Relaxed structures from a DFT study of the fcc Cu(111) / 4 atomic planes of bcc Ta(110) / hcp Ru(0001) junction

They can include metastable forms and reference structures, such as a clean host or a free molecule. Learned potentials proposed many of the starting structures, and made any amorphous part.

The stack (Cu125Ru110Ta72), relaxed in r2SCAN under constraints:
307
Lattice="9.2386 0 0 2.3973 15.0275 0 0 0 42" pbc="T T F"
Cu 5.257 0.061 6.5
Cu 2.767 0.662 6.5
Cu 0.276 1.263 6.5
Cu 7.023 1.864 6.5
Cu 4.532 2.465 6.5
Cu 2.041 3.066 6.5
Cu 8.789 3.668 6.5
Cu 6.298 4.269 6.5
Cu 3.807 4.87 6.5
Cu 1.316 5.471 6.5
Cu 8.064 6.072 6.5
Cu 5.573 6.673 6.5
Cu 3.082 7.274 6.5
Cu 9.83 7.875 6.5
Cu 7.339 8.476 6.5
Cu 4.848 9.077 6.5
Cu 2.357 9.679 6.5
Cu 9.105 10.28 6.5
Cu 6.614 10.881 6.5
Cu 4.123 11.482 6.5
Cu 10.871 12.083 6.5
Cu 8.38 12.684 6.5
Cu 5.889 13.285 6.5
Cu 3.398 13.886 6.5
Cu 10.146 14.487 6.5
Cu 1.362 0.289 8.562
Cu 8.11 0.89 8.562
Cu 5.619 1.491 8.562
Cu 3.128 2.093 8.562
Cu 0.637 2.694 8.562
Cu 7.384 3.295 8.562
Cu 4.894 3.896 8.562
Cu 2.403 4.497 8.562
Cu 9.15 5.098 8.562
Cu 6.659 5.699 8.562
Cu 4.168 6.3 8.562
Cu 1.678 6.901 8.562
Cu 8.425 7.502 8.562
Cu 5.934 8.104 8.562
Cu 3.443 8.705 8.562
Cu 10.191 9.306 8.562
Cu 7.7 9.907 8.562
Cu 5.209 10.508 8.562
Cu 2.718 11.109 8.562
Cu 9.466 11.71 8.562
Cu 6.975 12.311 8.562
Cu 4.484 12.912 8.562
Cu 11.232 13.513 8.562
Cu 8.741 14.115 8.562
Cu 6.25 14.716 8.562
Cu 6.738 0.519 10.61
Cu 4.216 1.099 10.585
Cu 1.708 1.717 10.617
Cu 8.492 2.326 10.638
Cu 6 2.912 10.593
Cu 3.47 3.516 10.591
Cu 1.004 4.128 10.636
Cu 7.77 4.727 10.617
Cu 5.258 5.312 10.588
Cu 2.762 5.918 10.617
Cu 9.526 6.534 10.643
Cu 7.048 7.125 10.598
Cu 4.528 7.71 10.591
Cu 2.034 8.332 10.635
Cu 8.815 8.937 10.626
Cu 6.306 9.519 10.587
Cu 3.785 10.131 10.6
Cu 10.566 10.742 10.64
Cu 8.087 11.333 10.604
Cu 5.562 11.927 10.589
Cu 3.081 12.538 10.629
Cu 9.849 13.146 10.632
Cu 7.354 13.73 10.591
Cu 4.843 14.325 10.604
Cu 11.6 14.947 10.647
Cu 5.357 0.137 12.617
Cu 2.77 0.722 12.614
Cu 4.557 2.546 12.567
Cu 6.353 4.358 12.626
Cu 5.672 6.734 12.612
Cu 4.854 9.145 12.577
Cu 6.66 10.968 12.588
Cu 5.976 13.336 12.632
Cu 7.092 1.973 12.698
Cu 2.061 3.114 12.713
Cu 8.847 3.775 12.737
Cu 3.869 4.914 12.657
Cu 1.367 5.555 12.73
Cu 8.114 6.162 12.716
Cu 3.104 7.336 12.665
Cu 7.424 8.57 12.654
Cu 2.37 9.737 12.75
Cu 9.167 10.391 12.726
Cu 4.162 11.524 12.683
Cu 10.928 12.18 12.738
Cu 8.438 12.773 12.671
Cu 3.439 13.957 12.71
Cu 0.289 1.334 12.78
Cu 9.854 7.957 12.783
Cu 10.184 14.575 12.758
Cu 4.223 1.104 14.511
Cu 6.217 9.564 14.54
Cu 5.839 2.991 14.624
Cu 4.621 7.671 14.567
Cu 2.909 5.828 14.745
Cu 7.912 11.412 14.713
Cu 4.992 14.247 14.664
Cu 3.437 3.374 14.792
Cu 1.092 4.127 14.842
Cu 7.616 4.763 14.78
Cu 5.28 5.36 14.751
Cu 7.085 7.295 14.817
Cu 3.762 9.934 14.839
Cu 5.55 11.872 14.76
Cu 3.205 12.478 14.802
Cu 9.733 13.113 14.834
Cu 7.403 13.858 14.774
Cu 6.749 0.712 14.863
Cu 1.699 1.489 14.876
Cu 8.516 2.465 14.889
Cu 9.442 6.428 14.868
Cu 2.016 8.114 14.895
Cu 8.818 9.122 14.889
Cu 10.623 10.812 14.87
Cu 11.552 14.775 14.892
Ta 4.183 1.123 17.025
Ta 4.188 7.815 17.048
Ta 6.582 9.461 17.035
Ta 8.801 1.116 17.125
Ta 1.875 2.811 17.112
Ta 6.547 2.777 17.062
Ta 4.2 4.465 17.072
Ta 8.835 4.459 17.1
Ta 1.873 6.141 17.096
Ta 6.524 6.11 17.084
Ta 8.845 7.777 17.119
Ta 1.921 9.482 17.122
Ta 8.907 11.132 17.086
Ta 4.248 11.158 17.094
Ta 6.573 12.806 17.068
Ta 11.184 12.813 17.105
Ta 4.225 14.5 17.078
Ta 8.893 14.451 17.107
Ta 1.88 1.122 19.404
Ta 6.491 1.118 19.398
Ta 4.194 2.784 19.368
Ta 8.806 2.786 19.415
Ta 1.886 4.458 19.4
Ta 6.503 4.458 19.379
Ta 4.2 6.131 19.369
Ta 8.819 6.133 19.409
Ta 1.913 7.805 19.412
Ta 6.524 7.803 19.377
Ta 4.25 9.468 19.384
Ta 8.859 9.467 19.409
Ta 1.955 11.135 19.414
Ta 6.577 11.136 19.369
Ta 4.273 12.809 19.389
Ta 8.889 12.809 19.399
Ta 6.579 14.481 19.37
Ta 11.202 14.483 19.419
Ta 4.194 1.116 21.689
Ta 8.812 1.117 21.718
Ta 1.89 2.784 21.705
Ta 6.503 2.785 21.695
Ta 4.207 4.458 21.686
Ta 8.823 4.459 21.704
Ta 1.91 6.133 21.702
Ta 6.524 6.135 21.693
Ta 4.233 7.802 21.691
Ta 8.848 7.804 21.713
Ta 1.937 9.466 21.714
Ta 6.554 9.468 21.688
Ta 4.262 11.133 21.694
Ta 8.875 11.136 21.699
Ta 6.579 12.808 21.685
Ta 11.2 12.808 21.705
Ta 4.283 14.478 21.699
Ta 8.895 14.48 21.704
Ta 4.233 2.799 24.043
Ta 1.933 4.463 24.037
Ta 6.549 4.464 24.035
Ta 4.251 6.126 24.038
Ta 8.87 6.126 24.044
Ta 1.927 11.13 24.04
Ta 6.547 11.13 24.033
Ta 4.246 12.804 24.031
Ta 8.862 12.805 24.033
Ta 6.577 14.48 24.047
Ta 1.907 1.128 24.061
Ta 6.518 1.128 24.06
Ta 8.85 2.797 24.051
Ta 1.947 7.791 24.059
Ta 6.563 7.789 24.053
Ta 4.248 9.457 24.054
Ta 8.862 9.455 24.058
Ta 11.198 14.482 24.055
Ru 2.985 3.118 26.304
Ru 7.603 3.119 26.306
Ru 5.291 4.502 26.282
Ru 9.911 4.502 26.284
Ru 2.996 5.888 26.292
Ru 7.614 5.886 26.294
Ru 5.333 7.268 26.331
Ru 9.952 7.268 26.334
Ru 7.752 11.35 26.315
Ru 3.134 11.352 26.318
Ru 5.455 12.702 26.308
Ru 10.074 12.7 26.31
Ru 3.137 14.049 26.349
Ru 7.755 14.052 26.347
Ru 3.025 0.378 26.379
Ru 7.644 0.379 26.38
Ru 0.691 1.744 26.353
Ru 5.311 1.745 26.352
Ru 3.061 8.637 26.372
Ru 7.68 8.636 26.372
Ru 5.411 9.998 26.358
Ru 10.03 9.998 26.36
Ru 2.257 4.511 28.445
Ru 6.876 4.511 28.446
Ru 4.578 5.874 28.448
Ru 9.197 5.874 28.449
Ru 4.583 0.406 28.489
Ru 9.202 0.406 28.489
Ru 2.263 1.78 28.472
Ru 6.882 1.78 28.473
Ru 4.565 3.148 28.454
Ru 9.184 3.148 28.454
Ru 2.289 7.24 28.463
Ru 6.908 7.24 28.464
Ru 4.625 8.614 28.482
Ru 9.244 8.614 28.482
Ru 2.339 9.986 28.49
Ru 6.958 9.987 28.49
Ru 4.664 11.349 28.485
Ru 9.283 11.35 28.485
Ru 2.363 12.704 28.484
Ru 6.982 12.704 28.483
Ru 4.675 14.064 28.491
Ru 9.294 14.063 28.491
Ru 3.025 0.412 30.596
Ru 7.644 0.412 30.596
Ru 0.715 1.783 30.594
Ru 5.334 1.783 30.594
Ru 3.027 3.148 30.592
Ru 7.647 3.149 30.592
Ru 0.724 4.509 30.593
Ru 5.342 4.51 30.593
Ru 3.043 5.87 30.592
Ru 7.662 5.87 30.592
Ru 5.365 7.234 30.592
Ru 9.985 7.234 30.592
Ru 3.071 8.603 30.594
Ru 7.69 8.603 30.594
Ru 5.396 9.975 30.597
Ru 10.015 9.975 30.597
Ru 3.1 11.342 30.6
Ru 7.719 11.342 30.6
Ru 5.419 12.704 30.601
Ru 10.038 12.704 30.601
Ru 3.112 14.069 30.598
Ru 7.732 14.069 30.598
Ru 4.57 0.414 32.732
Ru 9.189 0.414 32.732
Ru 2.268 1.78 32.732
Ru 6.888 1.78 32.732
Ru 4.586 3.146 32.732
Ru 9.205 3.146 32.732
Ru 2.284 4.512 32.732
Ru 6.903 4.512 32.732
Ru 4.602 5.878 32.732
Ru 9.221 5.878 32.732
Ru 2.3 7.244 32.732
Ru 6.919 7.244 32.732
Ru 4.618 8.61 32.732
Ru 9.237 8.61 32.732
Ru 2.316 9.977 32.732
Ru 6.935 9.977 32.732
Ru 4.634 11.343 32.732
Ru 9.253 11.343 32.732
Ru 2.332 12.709 32.732
Ru 6.951 12.709 32.732
Ru 4.65 14.075 32.732
Ru 9.269 14.075 32.732
Ru 3.021 0.412 34.865
Ru 7.641 0.412 34.865
Ru 0.72 1.778 34.865
Ru 5.339 1.778 34.865
Ru 3.037 3.144 34.865
Ru 7.656 3.144 34.865
Ru 0.736 4.51 34.865
Ru 5.355 4.51 34.865
Ru 3.053 5.876 34.865
Ru 7.672 5.876 34.865
Ru 5.371 7.242 34.865
Ru 9.99 7.242 34.865
Ru 3.069 8.608 34.865
Ru 7.688 8.608 34.865
Ru 5.387 9.975 34.865
Ru 10.006 9.975 34.865
Ru 3.085 11.341 34.865
Ru 7.704 11.341 34.865
Ru 5.403 12.707 34.865
Ru 10.022 12.707 34.865
Ru 3.101 14.073 34.865
Ru 7.72 14.073 34.865

The stack (Cu124Ru110Ta72), relaxed in r2SCAN under constraints:
306
Lattice="9.2386 0 0 2.3973 15.0275 0 0 0 42" pbc="T T F"
Cu 5.257 0.061 6.5
Cu 2.767 0.662 6.5
Cu 0.276 1.263 6.5
Cu 7.023 1.864 6.5
Cu 4.532 2.465 6.5
Cu 2.041 3.066 6.5
Cu 8.789 3.668 6.5
Cu 6.298 4.269 6.5
Cu 3.807 4.87 6.5
Cu 1.316 5.471 6.5
Cu 8.064 6.072 6.5
Cu 5.573 6.673 6.5
Cu 3.082 7.274 6.5
Cu 9.83 7.875 6.5
Cu 7.339 8.476 6.5
Cu 4.848 9.077 6.5
Cu 2.357 9.679 6.5
Cu 9.105 10.28 6.5
Cu 6.614 10.881 6.5
Cu 4.123 11.482 6.5
Cu 10.871 12.083 6.5
Cu 8.38 12.684 6.5
Cu 5.889 13.285 6.5
Cu 3.398 13.886 6.5
Cu 10.146 14.487 6.5
Cu 1.362 0.289 8.562
Cu 8.11 0.89 8.562
Cu 5.619 1.491 8.562
Cu 3.128 2.093 8.562
Cu 0.637 2.694 8.562
Cu 7.384 3.295 8.562
Cu 4.894 3.896 8.562
Cu 2.403 4.497 8.562
Cu 9.15 5.098 8.562
Cu 6.659 5.699 8.562
Cu 4.168 6.3 8.562
Cu 1.678 6.901 8.562
Cu 8.425 7.502 8.562
Cu 5.934 8.104 8.562
Cu 3.443 8.705 8.562
Cu 10.191 9.306 8.562
Cu 7.7 9.907 8.562
Cu 5.209 10.508 8.562
Cu 2.718 11.109 8.562
Cu 9.466 11.71 8.562
Cu 6.975 12.311 8.562
Cu 4.484 12.912 8.562
Cu 11.232 13.513 8.562
Cu 8.741 14.115 8.562
Cu 6.25 14.716 8.562
Cu 6.717 0.525 10.639
Cu 4.23 1.114 10.603
Cu 1.706 1.717 10.607
Cu 8.462 2.327 10.641
Cu 5.984 2.917 10.638
Cu 3.481 3.506 10.622
Cu 0.99 4.114 10.628
Cu 7.748 4.72 10.641
Cu 5.261 5.325 10.617
Cu 2.751 5.918 10.581
Cu 9.509 6.519 10.63
Cu 7.041 7.132 10.635
Cu 4.54 7.724 10.577
Cu 2.025 8.329 10.6
Cu 8.804 8.938 10.647
Cu 6.331 9.534 10.594
Cu 3.796 10.133 10.586
Cu 10.551 10.742 10.631
Cu 8.089 11.337 10.625
Cu 5.578 11.94 10.605
Cu 3.063 12.546 10.589
Cu 9.829 13.143 10.631
Cu 7.353 13.741 10.625
Cu 4.842 14.34 10.58
Cu 11.577 14.948 10.609
Cu 2.824 0.759 12.599
Cu 3.799 4.955 12.625
Cu 3.128 7.338 12.584
Cu 4.932 9.174 12.561
Cu 6.693 10.993 12.64
Cu 4.107 11.584 12.598
Cu 5.905 13.42 12.643
Cu 3.431 13.974 12.626
Cu 5.314 0.178 12.697
Cu 0.285 1.316 12.695
Cu 4.548 2.53 12.7
Cu 2.055 3.089 12.704
Cu 6.321 4.353 12.702
Cu 1.364 5.513 12.685
Cu 8.096 6.131 12.729
Cu 5.617 6.796 12.662
Cu 9.865 7.912 12.719
Cu 7.42 8.591 12.729
Cu 2.37 9.732 12.66
Cu 10.916 12.161 12.717
Cu 8.423 12.769 12.715
Cu 10.171 14.548 12.721
Cu 7.078 1.966 12.766
Cu 8.841 3.739 12.757
Cu 9.181 10.366 12.777
Cu 3.61 8.732 14.549
Cu 5.195 10.657 14.522
Cu 1.564 0.346 14.624
Cu 4.761 4.022 14.634
Cu 4.216 6.39 14.716
Cu 1.876 6.904 14.715
Cu 6.859 12.543 14.703
Cu 4.48 12.955 14.716
Cu 3.922 0.059 14.761
Cu 0.607 2.579 14.842
Cu 2.388 4.342 14.775
Cu 9.301 5.221 14.827
Cu 6.56 5.861 14.765
Cu 8.394 7.522 14.835
Cu 6.035 8.378 14.801
Cu 2.704 11.005 14.807
Cu 11.398 13.581 14.773
Cu 8.654 14.235 14.807
Cu 8.102 0.834 14.853
Cu 5.71 1.81 14.859
Cu 7.451 3.584 14.873
Cu 10.201 9.201 14.867
Cu 7.765 10.235 14.876
Cu 9.569 11.932 14.857
Ta 3.116 2.184 16.782
Ta 0.755 0.52 17.025
Ta 5.477 3.848 17.039
Ta 3.116 5.514 17.019
Ta 3.087 8.877 17.02
Ta 5.489 10.501 17.015
Ta 5.501 13.898 17.004
Ta 5.424 0.493 17.077
Ta 7.739 2.186 17.086
Ta 0.811 3.876 17.074
Ta 7.761 5.528 17.072
Ta 5.434 7.183 17.056
Ta 10.029 7.197 17.065
Ta 7.769 8.845 17.093
Ta 10.081 10.557 17.095
Ta 3.17 12.23 17.06
Ta 7.816 12.177 17.067
Ta 10.099 13.859 17.068
Ta 3.109 0.54 19.275
Ta 0.811 2.181 19.345
Ta 5.422 2.183 19.347
Ta 3.121 3.825 19.278
Ta 5.42 5.521 19.342
Ta 3.115 7.187 19.332
Ta 5.436 8.863 19.347
Ta 5.494 12.208 19.326
Ta 3.201 13.877 19.343
Ta 7.732 0.519 19.373
Ta 7.736 3.844 19.376
Ta 10.051 5.517 19.364
Ta 7.738 7.194 19.378
Ta 10.069 8.867 19.38
Ta 3.165 10.537 19.353
Ta 7.773 10.529 19.381
Ta 10.112 12.201 19.383
Ta 7.807 13.872 19.361
Ta 0.816 0.519 21.644
Ta 3.12 2.182 21.623
Ta 3.13 5.514 21.641
Ta 5.502 13.877 21.635
Ta 5.418 0.519 21.653
Ta 7.739 2.181 21.681
Ta 0.82 3.843 21.659
Ta 5.424 3.846 21.65
Ta 7.748 5.514 21.666
Ta 5.444 7.194 21.652
Ta 10.073 7.191 21.664
Ta 3.153 8.867 21.654
Ta 7.769 8.868 21.676
Ta 5.472 10.538 21.653
Ta 10.096 10.535 21.68
Ta 3.185 12.202 21.656
Ta 7.795 12.204 21.664
Ta 10.124 13.877 21.663
Ta 3.096 0.517 23.991
Ta 7.717 0.519 24.007
Ta 0.825 2.193 24.013
Ta 5.433 2.191 24.012
Ta 3.157 3.861 24.002
Ta 7.773 3.86 24.017
Ta 5.473 5.526 23.993
Ta 10.099 5.525 23.996
Ta 3.177 7.19 23.993
Ta 7.796 7.188 24
Ta 5.492 8.854 24.008
Ta 10.116 8.857 24.014
Ta 3.182 10.525 24.017
Ta 7.796 10.521 24.021
Ta 5.477 12.195 24.001
Ta 10.096 12.198 24.008
Ta 3.172 13.871 23.985
Ta 7.784 13.873 23.988
Ru 4.215 5.674 26.245
Ru 8.835 5.674 26.248
Ru 1.913 7.059 26.243
Ru 6.531 7.058 26.244
Ru 4.287 0.211 26.284
Ru 8.908 0.208 26.288
Ru 1.958 1.561 26.329
Ru 6.576 1.563 26.331
Ru 4.243 2.925 26.325
Ru 8.863 2.922 26.327
Ru 1.914 4.293 26.278
Ru 6.531 4.294 26.282
Ru 4.245 8.443 26.271
Ru 8.863 8.442 26.274
Ru 1.97 9.817 26.319
Ru 6.588 9.815 26.319
Ru 4.319 11.18 26.329
Ru 8.939 11.181 26.331
Ru 2.049 12.537 26.29
Ru 6.667 12.535 26.288
Ru 4.377 13.888 26.262
Ru 8.995 13.886 26.264
Ru 1.201 0.217 28.446
Ru 5.82 0.216 28.445
Ru 3.508 1.583 28.448
Ru 8.128 1.583 28.449
Ru 1.19 2.956 28.436
Ru 5.809 2.956 28.437
Ru 3.49 4.327 28.416
Ru 8.11 4.327 28.417
Ru 1.179 5.691 28.403
Ru 5.798 5.692 28.405
Ru 3.496 7.055 28.403
Ru 8.115 7.054 28.404
Ru 5.823 8.419 28.414
Ru 10.443 8.419 28.413
Ru 3.539 9.79 28.433
Ru 8.158 9.79 28.433
Ru 5.874 11.164 28.447
Ru 10.493 11.164 28.447
Ru 3.583 12.532 28.445
Ru 8.201 12.532 28.446
Ru 5.903 13.889 28.439
Ru 10.522 13.888 28.441
Ru 1.95 4.328 30.549
Ru 6.569 4.329 30.549
Ru 4.263 5.691 30.549
Ru 8.883 5.691 30.55
Ru 1.962 7.051 30.549
Ru 6.581 7.051 30.55
Ru 4.284 8.413 30.549
Ru 8.903 8.413 30.549
Ru 4.257 0.221 30.556
Ru 8.876 0.221 30.557
Ru 1.948 1.59 30.554
Ru 6.567 1.589 30.554
Ru 4.257 2.961 30.551
Ru 8.877 2.961 30.552
Ru 1.988 9.781 30.551
Ru 6.607 9.781 30.551
Ru 4.314 11.152 30.553
Ru 8.933 11.152 30.553
Ru 2.019 12.521 30.556
Ru 6.638 12.522 30.556
Ru 4.339 13.885 30.558
Ru 8.958 13.885 30.559
Ru 1.172 0.226 32.689
Ru 5.791 0.226 32.689
Ru 3.49 1.592 32.689
Ru 8.109 1.592 32.689
Ru 1.188 2.959 32.689
Ru 5.807 2.959 32.689
Ru 3.506 4.325 32.689
Ru 8.125 4.325 32.689
Ru 1.204 5.691 32.689
Ru 5.823 5.691 32.689
Ru 3.522 7.057 32.689
Ru 8.141 7.057 32.689
Ru 5.839 8.423 32.689
Ru 10.459 8.423 32.689
Ru 3.538 9.789 32.689
Ru 8.157 9.789 32.689
Ru 5.855 11.155 32.689
Ru 10.474 11.155 32.689
Ru 3.554 12.522 32.689
Ru 8.173 12.522 32.689
Ru 5.871 13.888 32.689
Ru 10.49 13.888 32.689
Ru 4.243 0.224 34.822
Ru 8.862 0.224 34.822
Ru 1.941 1.59 34.822
Ru 6.56 1.59 34.822
Ru 4.259 2.957 34.822
Ru 8.878 2.957 34.822
Ru 1.957 4.323 34.822
Ru 6.576 4.323 34.822
Ru 4.275 5.689 34.822
Ru 8.894 5.689 34.822
Ru 1.973 7.055 34.822
Ru 6.592 7.055 34.822
Ru 4.291 8.421 34.822
Ru 8.91 8.421 34.822
Ru 1.989 9.787 34.822
Ru 6.608 9.787 34.822
Ru 4.307 11.153 34.822
Ru 8.926 11.153 34.822
Ru 2.005 12.52 34.822
Ru 6.624 12.52 34.822
Ru 4.322 13.886 34.822
Ru 8.942 13.886 34.822
